Relaxed surfaces of BaMoP2O8 (C2/m)

Miller indices refer to the conventional cell with roughly a = 8.2 Å, b = 5.3 Å, c = 7.8 Å, beta = 94.8°. A slab's termination, or an adsorbate's site, needn't be the most stable one. Unless it was free, the lattice is the bulk crystal's, which may come from another functional.

A (11-2) slab (6 Ba, 6 Mo, 48 O and 12 P atoms), relaxed in r2SCAN+U:
72
Lattice="9.7543 0 0 -1.5038 11.572 0 0 0 24.602" pbc="T T F"
O 1.351 7.912 8.298
O 6.229 7.905 8.31
O 2.87 3.318 8.439
O 7.763 3.315 8.447
O -0.227 9.927 8.543
O 4.652 9.922 8.55
O 1.604 1.162 8.803
O 6.488 1.16 8.793
P 0.992 9.125 9.089
P 5.871 9.12 9.098
O 2.097 10.203 9.185
O 6.974 10.199 9.192
Mo -1.273 11.432 9.281
Mo 3.607 11.433 9.272
P 2.584 2.22 9.432
P 7.462 2.216 9.434
Ba 1.64 5.413 9.395
Ba 6.521 5.404 9.406
O 3.874 1.403 9.813
O 8.747 1.395 9.828
O 0.616 8.718 10.538
O 5.496 8.718 10.548
O 2.001 2.807 10.72
O 6.868 2.802 10.718
O -0.499 5.147 11.043
O 4.383 5.144 11.047
O -0.704 11.506 11.236
O 4.172 11.509 11.226
O 2.489 6.622 11.618
O 7.36 6.619 11.627
O 2.938 9.473 11.931
O 7.809 9.476 11.948
P 3.799 5.997 12.167
P 8.676 6 12.166
Ba -0.291 2.504 12.308
Ba 4.577 2.502 12.302
Mo 1.394 8.289 12.298
Mo 6.265 8.289 12.31
P -1.014 10.579 12.449
P 3.857 10.583 12.44
O -0.152 7.107 12.663
O 4.723 7.103 12.675
O 0.298 9.951 12.988
O 5.168 9.963 12.992
O 3.482 5.073 13.382
O 8.368 5.076 13.384
O 3.267 11.434 13.56
O 8.165 11.429 13.578
O 2.275 2.201 13.898
O 7.159 2.206 13.896
O 2.169 7.858 14.058
O 7.035 7.852 14.074
O 0.399 3.599 14.807
O 5.281 3.611 14.79
P 1.692 2.785 15.188
P 6.565 2.789 15.18
Ba 1.125 11.17 15.206
Ba 6.01 11.174 15.207
Mo 4.04 5.148 15.336
Mo 8.916 5.141 15.339
O 0.667 6.382 15.386
O 5.543 6.387 15.436
P 1.774 7.453 15.501
P 6.656 7.457 15.524
O 2.67 3.842 15.82
O 7.541 3.84 15.825
O 2.983 6.647 16.063
O 7.87 6.646 16.075
O 1.406 1.684 16.18
O 6.263 1.687 16.166
O 1.411 8.668 16.289
O 6.305 8.675 16.312

A (11-2) slab with H added as an adsorbate (6 Ba, 1 H, 6 Mo, 48 O and 12 P atoms, net moment 1 μB), relaxed in r2SCAN+U with the first 22 atoms held:
73
Lattice="9.7543 0 0 -1.5038 11.572 0 0 0 24.602" pbc="T T F"
O 1.29 7.842 7.093
O 6.173 7.844 7.094
O 2.914 3.241 7.201
O 7.776 3.249 7.199
O -0.251 9.894 7.282
O 4.629 9.892 7.289
O 1.566 1.132 7.564
O 6.441 1.135 7.574
P 0.959 9.09 7.841
P 5.838 9.087 7.849
O 6.961 10.149 7.897
O 2.085 10.153 7.873
Mo -1.3 11.389 8.042
Mo 3.58 11.386 8.05
P 2.566 2.166 8.199
P 7.442 2.172 8.2
Ba 1.672 5.357 8.151
Ba 6.539 5.361 8.152
O 3.824 1.319 8.626
O 8.706 1.329 8.613
O 5.466 8.742 9.313
O 0.597 8.759 9.311
O 1.968 2.784 9.47
O 6.862 2.789 9.479
O -0.529 5.151 9.717
O 4.355 5.12 9.778
O -0.693 11.505 9.99
O 4.211 11.494 9.985
O 7.36 6.645 10.328
O 2.485 6.628 10.351
O 2.908 9.493 10.659
O 7.781 9.512 10.696
P 3.784 5.982 10.901
P 8.658 5.982 10.868
Ba 9.356 2.514 11.046
Ba 4.64 2.495 11.062
Mo 1.376 8.276 11.053
Mo 6.265 8.281 11.057
P -1.027 10.593 11.21
P 3.86 10.56 11.182
O -0.151 7.07 11.386
O 4.734 7.062 11.416
O 5.148 9.917 11.749
O 0.272 9.936 11.76
O 8.34 5.046 12.058
O 3.452 5.068 12.123
O 3.286 11.419 12.31
O 8.167 11.456 12.339
O 7.125 2.2 12.648
O 2.389 2.073 12.828
O 2.178 7.896 12.806
O 7.068 7.87 12.802
O 0.469 3.589 13.47
O 5.306 3.687 13.486
P 6.567 2.827 13.945
P 1.776 2.942 13.893
Ba 1.213 11.083 13.903
Ba 5.906 11.222 13.906
Mo 4.163 5.26 14.037
Mo 8.915 5.262 14.049
O 5.63 6.446 14.222
O 0.717 6.537 14.305
P 1.857 7.531 14.291
P 6.724 7.568 14.29
O 7.548 3.801 14.609
O 2.718 3.937 14.572
O 3.095 6.721 14.798
O 6.146 1.713 14.885
O 7.924 6.866 14.908
O 6.259 8.813 14.978
O 1.435 1.849 15.07
O 1.648 8.808 15.057
H 1.118 2.272 15.876

A (11-2) slab with H added as an adsorbate (6 Ba, 1 H, 6 Mo, 48 O and 12 P atoms, net moment 1 μB), relaxed in r2SCAN+U with the first 22 atoms held:
73
Lattice="9.7543 0 0 -1.5038 11.572 0 0 0 24.602" pbc="T T F"
O 1.29 7.842 7.093
O 6.173 7.844 7.094
O 2.914 3.241 7.201
O 7.776 3.249 7.199
O -0.251 9.894 7.282
O 4.629 9.892 7.289
O 1.566 1.132 7.564
O 6.441 1.135 7.574
P 0.959 9.09 7.841
P 5.838 9.087 7.849
O 6.961 10.149 7.897
O 2.085 10.153 7.873
Mo -1.3 11.389 8.042
Mo 3.58 11.386 8.05
P 2.566 2.166 8.199
P 7.442 2.172 8.2
Ba 1.672 5.357 8.151
Ba 6.539 5.361 8.152
O 3.824 1.319 8.626
O 8.706 1.329 8.613
O 5.466 8.742 9.313
O 0.597 8.759 9.311
O 1.974 2.79 9.467
O 6.853 2.793 9.47
O 4.336 5.174 9.727
O -0.513 5.17 9.779
O -0.672 11.484 9.973
O 4.199 11.482 9.988
O 2.462 6.652 10.347
O 7.358 6.662 10.351
O 2.92 9.486 10.712
O 7.777 9.507 10.718
P 3.767 5.997 10.882
P 8.656 6.017 10.905
Ba 4.542 2.512 11.047
Mo 1.375 8.301 11.047
Ba -0.284 2.516 11.05
Mo 6.236 8.296 11.071
P -1.012 10.584 11.198
P 3.852 10.592 11.219
O -0.157 7.101 11.439
O 4.706 7.082 11.415
O 0.285 9.938 11.756
O 5.141 9.951 11.798
O 3.444 5.061 12.072
O 8.315 5.097 12.114
O 3.25 11.469 12.308
O 8.202 11.468 12.317
O 2.26 2.219 12.639
O 7.276 2.173 12.662
O 6.992 7.842 12.824
O 2.155 7.88 12.847
O 5.352 3.574 13.433
O 0.432 3.721 13.46
P 1.68 2.846 13.921
P 6.613 2.791 13.895
Ba 1.068 11.31 13.91
Mo 4.115 5.137 14.026
Ba 6.11 11.256 13.967
Mo 8.924 5.159 14.059
O 0.748 6.397 14.301
P 1.687 7.585 14.277
P 6.709 7.555 14.323
O 5.472 6.65 14.44
O 7.573 3.874 14.545
O 2.673 3.807 14.593
O 7.918 6.685 14.796
O 1.228 1.748 14.859
O 6.309 1.726 14.919
O 3.003 6.868 14.953
H 3.774 7.459 15.047
O 1.34 8.822 15.023
O 6.554 8.847 15.067

A (11-2) slab with H added as an adsorbate (6 Ba, 1 H, 6 Mo, 48 O and 12 P atoms, net moment 1 μB), relaxed in r2SCAN+U with the first 22 atoms held:
73
Lattice="9.7543 0 0 -1.5038 11.572 0 0 0 24.602" pbc="T T F"
O 1.29 7.842 7.093
O 6.173 7.844 7.094
O 2.914 3.241 7.201
O 7.776 3.249 7.199
O -0.251 9.894 7.282
O 4.629 9.892 7.289
O 1.566 1.132 7.564
O 6.441 1.135 7.574
P 0.959 9.09 7.841
P 5.838 9.087 7.849
O 6.961 10.149 7.897
O 2.085 10.153 7.873
Mo -1.3 11.389 8.042
Mo 3.58 11.386 8.05
P 2.566 2.166 8.199
P 7.442 2.172 8.2
Ba 1.672 5.357 8.151
Ba 6.539 5.361 8.152
O 3.824 1.319 8.626
O 8.706 1.329 8.613
O 5.466 8.742 9.313
O 0.597 8.759 9.311
O 1.974 2.788 9.468
O 6.852 2.795 9.471
O -0.49 5.199 9.743
O 4.305 5.183 9.737
O -0.705 11.506 9.982
O 4.217 11.472 9.975
O 7.366 6.65 10.35
O 2.434 6.657 10.413
O 2.903 9.489 10.691
O 7.771 9.508 10.71
P 3.755 6.006 10.898
P 8.672 6.006 10.896
Ba 4.569 2.492 11.027
Ba -0.327 2.522 11.087
Mo 1.338 8.328 11.062
Mo 6.252 8.279 11.072
P -1.047 10.606 11.205
P 3.86 10.571 11.194
O -0.161 7.119 11.434
O 4.703 7.08 11.425
O 5.139 9.919 11.772
O 0.259 9.973 11.756
O 3.441 5.059 12.096
O 8.369 5.057 12.074
O 3.284 11.457 12.291
O 8.145 11.47 12.325
O 7.177 2.139 12.671
O 2.354 2.161 12.676
O 7.016 7.821 12.821
O 2.084 8.205 12.973
O 5.286 3.584 13.426
O 0.408 3.491 13.527
P 6.539 2.724 13.939
P 1.723 2.791 13.935
Ba 5.986 11.175 13.943
Ba 1.187 11.303 13.87
Mo 4.146 5.094 14.011
Mo 8.867 5.093 14.089
O 0.703 6.418 14.13
O 5.607 6.33 14.229
P 1.831 7.378 14.227
P 6.684 7.466 14.306
O 2.691 3.892 14.522
O 7.446 3.722 14.666
O 3.086 6.69 14.74
O 6.065 1.604 14.842
O 7.906 6.769 14.898
O 1.517 1.71 14.976
O 6.221 8.7 15.019
O 1.466 8.556 15.28
H 1.167 8.192 16.122

A (11-2) slab with H added as an adsorbate (6 Ba, 1 H, 6 Mo, 48 O and 12 P atoms, net moment 1 μB), relaxed in r2SCAN+U with the first 22 atoms held:
73
Lattice="9.7543 0 0 -1.5038 11.572 0 0 0 24.602" pbc="T T F"
O 1.29 7.842 7.093
O 6.173 7.844 7.094
O 2.914 3.241 7.201
O 7.776 3.249 7.199
O -0.251 9.894 7.282
O 4.629 9.892 7.289
O 1.566 1.132 7.564
O 6.441 1.135 7.574
P 0.959 9.09 7.841
P 5.838 9.087 7.849
O 6.961 10.149 7.897
O 2.085 10.153 7.873
Mo -1.3 11.389 8.042
Mo 3.58 11.386 8.05
P 2.566 2.166 8.199
P 7.442 2.172 8.2
Ba 1.672 5.357 8.151
Ba 6.539 5.361 8.152
O 3.824 1.319 8.626
O 8.706 1.329 8.613
O 5.466 8.742 9.313
O 0.597 8.759 9.311
O 1.983 2.795 9.47
O 6.863 2.802 9.473
O 4.314 5.15 9.74
O -0.359 5.145 9.9
O 4.199 11.506 9.991
O -0.615 11.558 9.976
O 7.407 6.549 10.408
O 2.442 6.626 10.381
O 2.957 9.485 10.696
O 7.886 9.548 10.684
P 3.776 6 10.895
Ba -0.219 2.48 11.041
Ba 4.593 2.5 11.016
P 8.719 5.978 10.971
Mo 1.406 8.324 11.047
Mo 6.305 8.293 11.064
P -0.949 10.625 11.188
P 3.892 10.586 11.211
O 4.718 7.026 11.461
O -0.195 7.156 11.534
O 0.371 10.001 11.751
O 5.188 9.966 11.779
O 3.445 5.026 12.096
O 8.415 5.082 12.218
O 3.305 11.45 12.327
O 8.249 11.486 12.33
O 2.412 2.187 12.665
O 7.308 2.197 12.661
H 8.335 7.755 12.69
O 2.17 7.886 12.815
O 7.407 7.981 12.949
O 5.455 3.711 13.428
O 0.569 3.645 13.529
P 1.858 2.819 13.938
P 6.669 2.825 13.899
Ba 6.048 11.223 13.907
Mo 4.18 5.203 13.976
Ba 1.204 11.194 13.96
Mo 9.086 5.092 14.134
O 5.73 6.46 14.062
O 0.785 6.389 14.264
P 1.889 7.484 14.275
P 6.847 7.444 14.398
O 2.853 3.886 14.527
O 7.682 3.823 14.589
O 3.15 6.696 14.75
O 6.26 1.756 14.878
O 1.543 1.771 14.969
O 8.018 6.623 14.953
O 1.556 8.691 15.087
O 6.441 8.682 15.107

A (11-2) slab with H added as an adsorbate (6 Ba, 1 H, 6 Mo, 48 O and 12 P atoms, net moment 1 μB), relaxed in r2SCAN+U with the first 22 atoms held:
73
Lattice="9.7543 0 0 -1.5038 11.572 0 0 0 24.602" pbc="T T F"
O 1.29 7.842 7.093
O 6.173 7.844 7.094
O 2.914 3.241 7.201
O 7.776 3.249 7.199
O -0.251 9.894 7.282
O 4.629 9.892 7.289
O 1.566 1.132 7.564
O 6.441 1.135 7.574
P 0.959 9.09 7.841
P 5.838 9.087 7.849
O 6.961 10.149 7.897
O 2.085 10.153 7.873
Mo -1.3 11.389 8.042
Mo 3.58 11.386 8.05
P 2.566 2.166 8.199
P 7.442 2.172 8.2
Ba 1.672 5.357 8.151
Ba 6.539 5.361 8.152
O 3.824 1.319 8.626
O 8.706 1.329 8.613
O 5.466 8.742 9.313
O 0.597 8.759 9.311
O 1.976 2.792 9.471
O 6.876 2.799 9.481
O -0.523 5.126 9.771
O 4.463 5.096 9.866
O -0.693 11.529 9.986
O 4.276 11.569 9.984
O 2.55 6.575 10.418
O 7.375 6.643 10.352
O 7.817 9.506 10.679
O 2.967 9.591 10.668
P 8.669 5.983 10.907
Ba 4.699 2.491 11.048
Ba 9.424 2.503 10.978
P 3.855 5.974 10.956
Mo 6.289 8.307 11.031
Mo 1.425 8.287 11.095
P -1.012 10.608 11.201
P 3.935 10.613 11.177
O -0.134 6.969 11.539
O 4.787 7.075 11.478
O 5.244 9.97 11.725
O 0.273 9.977 11.775
O 8.271 5.016 12.097
O 3.55 5.066 12.207
O 3.424 11.477 12.35
O 8.14 11.474 12.31
O 7.28 2.223 12.656
O 2.474 2.051 12.831
O 7.092 7.956 12.816
O 2.246 8.141 13.038
O 0.648 3.728 13.365
O 5.491 3.727 13.551
P 6.77 2.888 13.936
P 1.88 2.962 13.864
Mo -0.666 5.319 13.935
Ba 1.34 10.908 13.869
Ba 6.014 11.222 13.887
Mo 4.273 5.264 14.092
O 0.877 6.394 14.285
O 5.736 6.469 14.304
P 6.83 7.585 14.278
P 1.952 7.534 14.407
O 7.811 3.933 14.495
O 2.852 3.902 14.587
O 8.08 6.79 14.755
O 3.19 6.699 14.875
O 6.48 1.844 14.984
O 1.392 1.915 15.012
O 6.491 8.783 15.096
O 1.555 8.623 15.355
H 1.147 2.346 15.839

A (11-2) slab with H added as an adsorbate (6 Ba, 1 H, 6 Mo, 48 O and 12 P atoms, net moment 1 μB), relaxed in r2SCAN+U with the first 22 atoms held:
73
Lattice="9.7543 0 0 -1.5038 11.572 0 0 0 24.602" pbc="T T F"
O 1.29 7.842 7.093
O 6.173 7.844 7.094
O 2.914 3.241 7.201
O 7.776 3.249 7.199
O -0.251 9.894 7.282
O 4.629 9.892 7.289
O 1.566 1.132 7.564
O 6.441 1.135 7.574
P 0.959 9.09 7.841
P 5.838 9.087 7.849
O 6.961 10.149 7.897
O 2.085 10.153 7.873
Mo -1.3 11.389 8.042
Mo 3.58 11.386 8.05
P 2.566 2.166 8.199
P 7.442 2.172 8.2
Ba 1.672 5.357 8.151
Ba 6.539 5.361 8.152
O 3.824 1.319 8.626
O 8.706 1.329 8.613
O 5.466 8.742 9.313
O 0.597 8.759 9.311
O 1.99 2.797 9.472
O 6.858 2.799 9.473
O -0.403 5.147 9.848
O 4.309 5.182 9.754
O 0.856 0.007 9.977
O 4.191 11.49 9.986
O 7.41 6.58 10.414
O 2.429 6.624 10.473
O 2.945 9.463 10.709
O 7.831 9.579 10.686
P 3.77 5.982 10.941
P 8.723 5.995 10.949
Ba -0.237 2.495 11.026
Ba 4.583 2.487 10.978
Mo 1.369 8.333 11.052
Mo 6.284 8.278 11.113
P -0.978 10.629 11.175
P 3.868 10.584 11.211
O -0.127 7.119 11.49
O 4.7 6.991 11.566
O 0.357 10.004 11.694
O 5.146 9.969 11.807
O 3.443 4.96 12.105
O 8.427 5.053 12.169
O 3.245 11.472 12.288
O -1.467 11.486 12.354
O 7.345 2.094 12.66
O 2.4 2.177 12.677
O 7.134 7.987 13.018
O 2.038 8.244 13.032
O 5.457 3.56 13.42
O 0.533 3.616 13.529
Ba 1.145 11.287 13.813
P 6.688 2.686 13.896
P 1.835 2.834 13.941
Mo 4.285 5.107 13.95
Ba 6.14 11.04 13.926
Mo 8.981 5.054 14.103
O 0.824 6.286 14.115
P 1.896 7.336 14.231
O 5.749 6.286 14.312
P 6.819 7.447 14.399
O 2.839 3.894 14.516
O 7.65 3.74 14.592
O 3.194 6.682 14.665
O 6.306 1.613 14.878
O 8.064 6.601 14.889
O 1.543 1.778 14.979
O 6.432 8.547 15.334
O 1.483 8.401 15.367
H 1.265 7.989 16.211

A (11-2) slab with H added as an adsorbate (6 Ba, 1 H, 6 Mo, 48 O and 12 P atoms, net moment 1 μB), relaxed in r2SCAN+U with the first 22 atoms held:
73
Lattice="9.7543 0 0 -1.5038 11.572 0 0 0 24.602" pbc="T T F"
O 1.29 7.842 7.093
O 6.173 7.844 7.094
O 2.914 3.241 7.201
O 7.776 3.249 7.199
O -0.251 9.894 7.282
O 4.629 9.892 7.289
O 1.566 1.132 7.564
O 6.441 1.135 7.574
P 0.959 9.09 7.841
P 5.838 9.087 7.849
O 6.961 10.149 7.897
O 2.085 10.153 7.873
Mo -1.3 11.389 8.042
Mo 3.58 11.386 8.05
P 2.566 2.166 8.199
P 7.442 2.172 8.2
Ba 1.672 5.357 8.151
Ba 6.539 5.361 8.152
O 3.824 1.319 8.626
O 8.706 1.329 8.613
O 5.466 8.742 9.313
O 0.597 8.759 9.311
O 1.968 2.787 9.468
O 6.865 2.79 9.479
O -0.529 5.148 9.746
O 4.357 5.136 9.756
O -0.682 11.508 9.982
O 4.208 11.5 9.991
O 7.363 6.658 10.329
O 2.484 6.627 10.356
O 2.908 9.505 10.668
O 7.763 9.531 10.693
P 3.784 5.971 10.902
P 8.657 6.003 10.875
Ba 9.415 2.508 11.018
Mo 1.389 8.28 11.048
Ba 4.639 2.531 11.091
Mo 6.247 8.286 11.064
P -1.021 10.59 11.196
P 3.854 10.578 11.196
O -0.145 7.074 11.405
O 4.731 7.061 11.415
O 0.274 9.926 11.738
O 5.139 9.93 11.771
O 3.473 5.049 12.108
O 8.321 5.081 12.087
O 3.269 11.439 12.318
O 8.207 11.463 12.335
O 7.257 2.198 12.648
O 2.334 2.091 12.794
O 2.177 7.917 12.812
O 7.06 7.887 12.799
O 0.501 3.694 13.409
O 5.402 3.639 13.507
P 6.672 2.855 13.914
P 1.77 2.965 13.885
Ba 1.13 11.091 13.878
Ba 6.002 11.237 13.915
Mo 8.984 5.288 14.01
Mo 4.162 5.301 14.071
O 0.8 6.382 14.197
P 1.851 7.533 14.291
P 6.787 7.61 14.307
O 5.642 6.624 14.411
O 7.689 3.916 14.504
O 2.706 3.875 14.635
O 8.035 6.782 14.787
O 3.086 6.883 14.889
O 1.284 1.849 14.991
O 6.425 1.787 14.958
O 1.349 8.755 15.007
O 6.635 8.905 15.04
H 1.112 2.247 15.852

A (11-2) slab with H added as an adsorbate (6 Ba, 1 H, 6 Mo, 48 O and 12 P atoms, net moment 1 μB), relaxed in r2SCAN+U with the first 22 atoms held:
73
Lattice="9.7543 0 0 -1.5038 11.572 0 0 0 24.602" pbc="T T F"
O 1.29 7.842 7.093
O 6.173 7.844 7.094
O 2.914 3.241 7.201
O 7.776 3.249 7.199
O -0.251 9.894 7.282
O 4.629 9.892 7.289
O 1.566 1.132 7.564
O 6.441 1.135 7.574
P 0.959 9.09 7.841
P 5.838 9.087 7.849
O 6.961 10.149 7.897
O 2.085 10.153 7.873
Mo -1.3 11.389 8.042
Mo 3.58 11.386 8.05
P 2.566 2.166 8.199
P 7.442 2.172 8.2
Ba 1.672 5.357 8.151
Ba 6.539 5.361 8.152
O 3.824 1.319 8.626
O 8.706 1.329 8.613
O 5.466 8.742 9.313
O 0.597 8.759 9.311
O 1.969 2.786 9.467
O 6.858 2.789 9.476
O -0.513 5.21 9.72
O 4.294 5.216 9.719
O -0.724 11.501 9.98
O 4.187 11.457 9.99
O 7.31 6.602 10.375
O 2.395 6.616 10.464
O 2.908 9.462 10.742
O 7.76 9.486 10.703
P 3.746 5.992 10.914
P 8.654 6.012 10.874
Ba -0.31 2.468 11.042
Ba 4.56 2.514 11.091
Mo 1.329 8.32 11.071
Mo 6.222 8.268 11.079
P -1.063 10.586 11.192
P 3.854 10.57 11.224
O 4.658 7.113 11.426
O -0.223 7.155 11.397
O 0.248 9.967 11.737
O 5.144 9.932 11.798
O 3.526 5.024 12.1
O 8.399 5.033 12.062
O 8.136 11.449 12.316
O 3.266 11.454 12.317
O 2.319 2.1 12.679
O 7.24 2.12 12.713
O 6.986 7.795 12.818
O 1.966 8.19 13.016
O 0.348 3.399 13.516
O 5.312 3.478 13.56
O 0.82 6.058 13.684
Ba 1.132 11.214 13.866
P 1.72 2.714 13.963
P 6.575 2.691 13.969
Mo 8.929 4.942 14.011
Ba 6.098 11.135 14.001
Mo 4.106 5.142 14.099
P 1.667 7.22 14.169
P 6.813 7.443 14.325
O 5.686 6.434 14.467
O 2.592 3.809 14.575
O 7.547 3.779 14.633
O 8.146 6.66 14.706
O 2.938 6.762 14.831
O 1.412 1.594 14.939
O 6.322 1.596 14.977
O 6.704 8.718 15.107
H -0.127 7.739 15.219
O 0.795 8.079 15.198

A (11-2) slab (6 Ba, 6 Mo, 48 O and 12 P atoms), relaxed in r2SCAN+U with the first 22 atoms held:
72
Lattice="9.7543 0 0 -1.5038 11.572 0 0 0 24.602" pbc="T T F"
O 1.29 7.842 7.093
O 6.173 7.844 7.094
O 2.914 3.241 7.201
O 7.776 3.249 7.199
O -0.251 9.894 7.282
O 4.629 9.892 7.289
O 1.566 1.132 7.564
O 6.441 1.135 7.574
P 0.959 9.09 7.841
P 5.838 9.087 7.849
O 6.961 10.149 7.897
O 2.085 10.153 7.873
Mo -1.3 11.389 8.042
Mo 3.58 11.386 8.05
P 2.566 2.166 8.199
P 7.442 2.172 8.2
Ba 1.672 5.357 8.151
Ba 6.539 5.361 8.152
O 3.824 1.319 8.626
O 8.706 1.329 8.613
O 5.466 8.742 9.313
O 0.597 8.759 9.311
O 1.97 2.789 9.466
O 6.855 2.791 9.472
O -0.514 5.139 9.771
O 4.355 5.136 9.773
O -0.69 11.493 9.986
O 4.2 11.495 9.992
O 2.485 6.641 10.343
O 7.363 6.636 10.343
O 2.922 9.496 10.693
O 7.797 9.489 10.698
P 3.784 5.996 10.897
P 8.667 5.998 10.894
Ba -0.304 2.501 11.052
Ba 4.576 2.5 11.055
Mo 1.386 8.293 11.05
Mo 6.262 8.286 11.055
P -1.017 10.58 11.207
P 3.865 10.58 11.209
O -0.149 7.089 11.404
O 4.728 7.081 11.41
O 0.284 9.942 11.762
O 5.163 9.937 11.767
O 3.454 5.08 12.115
O 8.342 5.081 12.113
O 3.29 11.44 12.331
O 8.162 11.441 12.328
O 2.3 2.211 12.637
O 7.176 2.213 12.638
O 2.178 7.841 12.794
O 7.053 7.827 12.797
O 0.443 3.666 13.494
O 5.321 3.672 13.491
P 1.709 2.828 13.909
P 6.584 2.83 13.909
Ba 1.114 11.211 13.954
Ba 5.991 11.214 13.956
Mo 4.066 5.185 14.059
Mo 8.945 5.182 14.059
O 0.686 6.42 14.2
O 5.563 6.418 14.22
P 1.806 7.487 14.256
P 6.686 7.483 14.263
O 2.705 3.868 14.539
O 7.582 3.868 14.54
O 3.016 6.681 14.814
O 7.898 6.678 14.819
O 1.378 1.748 14.908
O 6.249 1.751 14.907
O 1.465 8.724 15.018
O 6.351 8.725 15.019
